Relaxed structures: amorphous La63Hf37 oxide

A learned potential made each cell by melting and quenching, and DFT then relaxed it at 0 K.

A cell of the glass, with its volume free (Hf14La24O64), relaxed in r2SCAN+rVV10:
102
Lattice="11.6061 0 0 0 11.6061 0 0 0 11.6061" pbc="T T T"
Hf 8.289 1.226 0.2
O 8.953 7.913 0.211
O 4.796 4.572 0.339
O 3.099 9.728 0.604
O 10.17 0.798 0.819
O 11.007 5.819 0.759
La 4.338 7.593 0.846
La 5.022 0.082 0.914
O 8.007 5.258 0.888
Hf 7.566 9.394 0.854
La 2.569 4.2 0.995
La 10.222 3.79 1.158
O 1.14 0.094 1.306
O 3.238 1.762 1.312
O 0.468 9.007 1.382
O 5.666 9.559 1.567
O 7.423 11.463 1.596
La 6.378 3.645 1.766
O 8.323 2.315 1.947
La 0.862 6.871 2.243
Hf 2.022 10.076 2.342
O 3.268 6.02 2.429
O 0.803 3.774 2.696
O 5.812 7.094 2.73
O 8.312 9.121 2.683
O 5.819 1.577 2.833
La 8.46 6.766 2.826
La 0.023 1.226 2.891
O 3.682 11.207 3.02
O 3.815 3.672 3.239
O 2.783 8.46 3.213
Hf 7.788 0.762 3.432
Hf 3.897 1.652 3.45
O 9.474 4.656 3.641
O 10.586 7.466 3.651
Hf 4.709 5.772 3.816
O 9.723 0.31 3.897
O 6.435 4.719 3.864
O 0.79 10.701 3.858
La 5.364 9.358 3.958
O 1.928 1.82 4.203
O 1.255 5.89 4.377
Hf 1.928 3.944 4.461
La 10.297 9.663 4.538
O 6.809 11.185 4.696
O 8.011 2.289 4.846
Hf 8.01 4.338 5.124
O 8.283 6.477 5.336
O 4.915 7.154 5.304
O 4.299 1.324 5.363
La 10.883 5.796 5.433
O 3.482 4.931 5.479
La 2.421 7.633 5.513
O 3.697 9.671 5.718
La 2.331 0.031 5.84
O 0.644 3.657 5.963
La 10.31 1.851 6.333
O 0.111 8.037 6.32
La 6.326 1.529 6.436
O 0.01 11.556 6.442
O 9.456 4.261 6.574
O 6.764 4.021 6.718
O 9.334 9.63 6.747
La 4.925 5.317 7.207
La 8.717 7.488 7.347
O 3.294 7.167 7.617
O 8.39 1.268 7.715
O 2.496 1.596 7.655
La 4.76 9.124 7.76
La 0.075 9.786 7.91
O 6.99 8.552 8.132
O 5.603 11.41 8.108
O 2.921 10.574 8.326
O 10.81 2.672 8.399
O 5.257 2.528 8.452
La 8.082 10.673 8.546
La 1.248 3.429 8.559
La 8.593 3.595 8.739
Hf 3.959 0.946 8.78
O 0.832 5.746 9.001
O 3.735 4.987 9.239
O 9.076 6.153 9.428
O 10.099 9.323 9.445
Hf 2.558 6.678 9.488
O 1.23 8.446 9.679
O 6.601 4.946 9.758
O 3.897 8.319 9.96
O 3.235 2.485 10.193
Hf 5.083 3.604 10.199
Hf 2.594 9.856 10.253
O 0.985 11.266 10.294
La 11.001 7.079 10.472
O 3.66 0.054 10.592
O 9.009 2.857 10.887
Hf 7.669 6.38 10.907
O 8.196 10.862 10.945
O 6.247 2.088 11.334
Hf 1.931 1.216 11.396
O 6.459 7.86 11.373
O 0.815 2.824 11.452
O 2.267 6.431 11.496
La 10.83 10.406 11.601

A cell of the glass, with its volume free (Hf14La24O64), relaxed in r2SCAN+rVV10:
102
Lattice="11.6 0 0 0 11.6 0 0 0 11.6" pbc="T T T"
O 4.594 5.632 0.014
O 5.149 2.131 0.123
Hf 1.276 7.871 0.07
La 5.377 7.94 0.246
La 0.149 4.394 0.369
O 8.664 4.632 0.404
La 9.472 1.536 0.536
La 2.883 1.962 0.492
La 6.421 4.08 0.555
O 3.041 8.678 0.583
O 8.991 9.108 0.714
O 1.357 6.268 1.199
O 3.452 11.337 1.153
Hf 10.737 10.043 1.316
La 5.854 0.277 1.782
O 10.239 6.094 1.845
O 7.367 7.255 1.833
O 5.912 9.557 1.769
O 1.813 3.37 1.931
O 0.484 8.654 1.899
O 10.861 0.251 2.049
O 10.59 3.08 2.048
O 8.043 11.286 2.12
La 3.266 5.323 2.18
O 7.799 2.852 2.307
Hf 7.84 9.219 2.429
Hf 9.24 4.462 2.56
O 5.465 4.683 2.652
O 4.37 7.311 2.678
La 3.24 9.309 2.863
O 4.471 1.718 3.139
O 9.733 9.517 3.267
La 0.027 7.006 3.624
La 9.36 0.478 3.886
La 6.253 6.652 3.901
La 0.813 3.135 4.031
O 10.736 4.784 4.087
O 8.046 4.931 4.209
O 2.039 5.151 4.235
O 4.906 10.371 4.178
La 6.253 3.244 4.263
O 1.994 8.152 4.464
O 7.237 8.895 4.49
O 6.857 1.016 4.695
Hf 4.37 0.64 4.806
O 10.499 2.171 5.089
O 2.587 11.542 5.238
O 11.068 10.973 5.464
O 5.002 7.584 5.752
O 10.887 7.857 5.818
Hf 5.564 9.455 5.936
O 4.371 2.287 6.001
O 5.375 4.974 6.036
La 9.221 9.344 5.975
La 1.269 9.588 6.037
La 9.598 4.299 6.06
La 3.046 6.131 6.066
O 8.888 0.2 6.419
O 5.375 11.45 6.578
Hf 7.088 0.959 6.779
Hf 10.954 0.986 6.777
O 1.193 1.926 6.846
O 7.11 2.951 6.921
O 0.102 4.982 7.079
O 3.67 9.596 7.125
O 7.043 9.056 7.327
O 1.758 7.591 7.411
Hf 5.078 3.569 7.473
La 3.071 0.507 7.735
O 10.184 2.595 7.817
O 8.805 5.77 7.813
O 3.197 4.344 7.957
La 6.653 6.71 7.981
La 11.137 6.935 8.212
O 0.284 11.395 8.172
O 9.979 9.274 8.445
La 0.872 3.45 8.548
O 4.395 6.781 8.535
O 4.91 1.786 8.568
O 7.364 0.381 8.706
Hf 3.202 8.378 8.673
O 5.669 4.525 9.232
O 1.733 9.535 9.443
La 9.053 3.839 9.451
La 7.9 9.949 9.714
Hf 11.352 10.184 9.694
Hf 3.665 5.278 9.843
O 10.747 5.408 10.007
O 4.34 9.447 10.036
O 2.758 0.64 10.099
Hf 6.151 1.292 10.079
O 2.33 6.859 10.122
O 7.199 7.632 10.16
O 10.82 2.685 10.642
O 2.31 3.925 10.603
O 11.161 8.186 10.613
O 7.654 2.42 10.689
O 9.989 11.041 10.9
Hf 2.87 10.465 11.034
O 6.424 11.244 11.088
La 9.145 6.929 11.55
O 0.842 10.307 11.596

A cell of the glass, with its volume free (Hf14La24O64), relaxed in r2SCAN+rVV10:
102
Lattice="11.5028 0 0 0 11.5028 0 0 0 11.5028" pbc="T T T"
O 8.902 2.414 0.105
Hf 2.305 5.614 0.243
O 2.316 0.068 0.435
La 6.955 4.803 0.462
O 9.506 10.993 0.811
O 4.745 9.631 1.002
O 0.554 5.064 1.217
O 3.122 4.128 1.348
O 5.766 6.491 1.345
Hf 4.302 7.713 1.429
O 9.662 8.522 1.465
O 0.735 9.565 1.688
La 7.828 1.023 1.752
O 9.027 5.424 1.832
O 0.06 0.822 1.918
O 2.53 6.928 1.984
La 11.396 7.068 2.087
Hf 1.769 11.317 2.345
O 5.512 0.825 2.363
La 0.944 3.157 2.393
Hf 10.412 10.32 2.449
O 7.284 3.099 2.51
La 7.571 7.46 2.697
O 7.315 9.989 2.709
La 4.754 3.217 2.798
Hf 5.307 10.409 2.843
O 2.529 1.599 3.183
O 4.786 8.34 3.311
O 9.272 0.237 3.465
O 3.346 10.648 3.539
O 6.783 5.401 3.568
Hf 8.498 4.285 3.664
O 10.358 3.369 3.808
O 0.398 10.753 3.965
O 0.585 7.423 4.223
O 9.681 9.129 4.17
O 1.474 4.522 4.253
O 4.172 4.932 4.493
La 2.942 7.175 4.511
O 9.242 6.137 4.571
Hf 8.139 10.503 4.658
O 6.156 10.969 4.814
Hf 3.349 0.622 4.97
O 4.586 2.175 5.05
O 7.023 7.844 4.969
La 10.841 1.346 5.261
Hf 0.14 9.153 5.301
La 11.343 5.271 5.526
O 7.878 3.673 5.592
La 6.047 5.587 5.73
O 2.01 9.112 5.817
O 8.627 0.551 5.938
O 1.8 1.309 5.971
La 2.886 3.787 5.978
Hf 8.761 7.546 5.972
O 4.411 7.349 6.33
La 6.48 1.529 6.405
O 10.702 7.708 6.547
O 8.184 9.46 6.465
La 5.586 9.357 6.559
O 4.009 11.153 6.565
O 11.062 3.192 6.738
O 11.162 10.635 6.676
O 1.664 5.545 7.114
O 4.479 4.68 7.428
O 8.031 6.311 7.372
La 1.912 10.682 7.658
La 8.995 3.793 7.87
O 6.702 11.452 8.039
La 9.146 10.812 8.073
O 6.572 3.042 8.322
La 3.555 6.789 8.474
O 5.936 8.205 8.599
O 1.738 8.401 8.726
O 9.395 1.608 8.843
La 1.176 3.258 8.83
La 11.301 7.156 8.825
O 10.881 4.82 9.042
O 3.577 2.348 9.057
O 9.148 8.164 9.237
Hf 4.901 3.909 9.29
Hf 7.4 6.942 9.348
O 1.365 0.818 9.355
O 3.452 10.45 9.553
O 5.723 5.733 9.752
O 2.885 4.861 9.925
La 7.197 1.523 9.99
O 8.341 5.247 10.063
O 10.931 9.885 10.221
Hf 3.333 0.759 10.324
La 5.73 9.815 10.317
O 7.96 10.684 10.339
O 5.246 0.509 10.813
La 10.983 0.836 10.953
O 0.45 2.937 11.01
O 5.719 3.199 11.027
La 1.725 9.174 10.95
O 0.658 6.99 11.103
O 3.448 7.374 11.063
O 7.414 8.022 11.133
Hf 9.142 9.245 11.088
La 10.208 4.43 11.321
